Relaxed crystal structures

Bi2O2(SO3) (P1), relaxed in r2SCAN+rVV10:
{"group": "P1", "cell": {"a": 4.11, "b": 4.196, "c": 6.919, "alpha": 105.67, "beta": 100.65, "gamma": 91.75}, "sites": [["Bi", "1a", 0, 0, 0], ["Bi", "1a", 0.4325, 0.2999, 0.6418], ["S", "1a", 0.7604, 0.5816, 0.3477], ["O", "1a", 0.1306, 0.5317, 0.3702], ["O", "1a", 0.5086, 0.83, 0.8071], ["O", "1a", 0.6239, 0.3851, 0.1209], ["O", "1a", 0.7347, 0.9398, 0.3502], ["O", "1a", 0.9902, 0.3382, 0.8103]]}

Bi4TeS5 (P21/m), relaxed in r2SCAN+rVV10:
{"group": "P2_1/m", "cell": {"a": 11.788, "b": 4.044, "c": 11.263, "beta": 89.37}, "sites": [["Bi", "2e", 0.5091, 0.25, 0.1677], ["Bi", "2e", 0.6553, 0.75, 0.4783], ["Bi", "2e", 0.0228, 0.25, 0.3255], ["Bi", "2e", 0.154, 0.75, 0.0298], ["Te", "2e", 0.7317, 0.25, 0.2972], ["S", "2e", 0.6149, 0.75, 0.0543], ["S", "2e", 0.4602, 0.75, 0.3701], ["S", "2e", 0.1196, 0.75, 0.4407], ["S", "2e", 0.2102, 0.25, 0.185], ["S", "2e", 0.9545, 0.75, 0.1272]]}

Bi2Sn2S5 (Pnma), relaxed in r2SCAN+rVV10:
{"group": "Pnma", "cell": {"a": 19.818, "b": 3.977, "c": 11.423}, "sites": [["Bi", "4c", 0.7, 0.75, 0.1676], ["Bi", "4c", 0.6243, 0.25, 0.8733], ["Sn", "4c", 0.5909, 0.75, 0.51], ["Sn", "4c", 0.5246, 0.25, 0.2027], ["S", "4c", 0.4771, 0.75, 0.3745], ["S", "4c", 0.6352, 0.25, 0.311], ["S", "4c", 0.581, 0.75, 0.0626], ["S", "4c", 0.7308, 0.25, 0.0031], ["S", "4c", 0.6734, 0.75, 0.7436]]}

Bi3SiS6 (P-1), relaxed in r2SCAN+rVV10:
{"group": "P-1", "cell": {"a": 5.55, "b": 5.639, "c": 16.525, "alpha": 102.65, "beta": 87.96, "gamma": 85.93}, "sites": [["Bi", "2i", 0.6936, 0.1097, 0.1125], ["Bi", "2i", 0.1969, 0.6228, 0.124], ["Bi", "2i", 0.706, 0.283, 0.4834], ["Si", "2i", 0.1942, 0.2133, 0.314], ["S", "2i", 0.2341, 0.0437, 0.0625], ["S", "2i", 0.7326, 0.5587, 0.0806], ["S", "2i", 0.9665, -0.0474, 0.2495], ["S", "2i", 0.4186, 0.4077, 0.2488], ["S", "2i", 0.9504, 0.5031, 0.3849], ["S", "2i", 0.4206, 0.0123, 0.3798]]}
